Crystal record: RbBa2O6At (R-3)

RbBa2O6At was modelled from RbSr2O6At (R-3; itself a constructed crystal) by replacing Sr by Ba.

How was it computed?
Structure relaxed by r2SCAN in our DFT code. Relaxed separately: the hybrid HSE06 (VASP) and PBEsol (our DFT code).

Computing times, on virtual CPUs of a shared Intel Xeon server
Method | k-points | One run
r2SCAN (our DFT code) | 5×5×5 | 2 min on 1 CPU
PBEsol (our DFT code) | 5×5×5 | 87 s on 1 CPU
r2SCAN+D3(BJ)-ATM (our DFT code) | 5×5×5 | 61 s on 1 CPU
HISS+SOC (our DFT code) | 3×3×3 | 2.7 min on 8 CPUs
HSE06 (VASP) | 3×3×3 | not given
One run is the wall time to compute the 10-atom cell from scratch, at fixed geometry with those k-points, plus any analysis of its bands, orbitals and charges, which differs between methods. Semilocal runs correct the energies, forces and stresses of HISS+SOC (our DFT code) and HSE06 (VASP) for a coarse k-mesh, and a single run's time leaves them out.

Spin-orbit coupling splits the 6p bands of At by 2 eV or more, so the gaps, masses and densities of states of a method without it are rough. The HSE06 k-mesh is coarse, which can put its gap about 0.05 eV off.

Where are the atoms?
The crystal is trigonal (R-3). Its primitive cell in fractional coordinates:
a, b, c = 6.249, 6.249, 6.249 Å; α, β, γ = 63.01°, 63.01°, 63.01°
O 0.3872 0.6861 0.1929
O 0.6128 0.3139 0.8071
O 0.1929 0.3872 0.6861
O 0.8071 0.6128 0.3139
O 0.6861 0.1929 0.3872
O 0.3139 0.8071 0.6128
Rb 0 0 0
Ba 0.2592 0.2592 0.2592
Ba 0.7408 0.7408 0.7408
At 0.5 0.5 0.5

What is known of its stability?
At 0 K, r2SCAN finds no imaginary vibration at the zone centre, though the machine-learned potential PET-MAD-S 1.6 finds almost no stiffness against one strain.

What does the calculation predict?
Property | r2SCAN | HSE06 | PBEsol
Band gap (eV) | 1.93 | 3.15 | 1.33
Formation energy (eV/atom) | −1.790 | −1.676 | −1.695
Volume per atom (Å³) | 18.41 | 18.48 | 18.16
Mean static permittivity | 12.3 | n/a | 12.8
Bulk modulus (GPa) | n/a | n/a | 50
Harmonic-mean electron mass (m_e) | 0.759 | 0.689 | 0.693

In r2SCAN the gap is indirect; the valence edge is mainly O p; the conduction edge is mainly O p. The hybrid HISS+SOC in our DFT code disagrees on the band gap, giving 4.15 eV.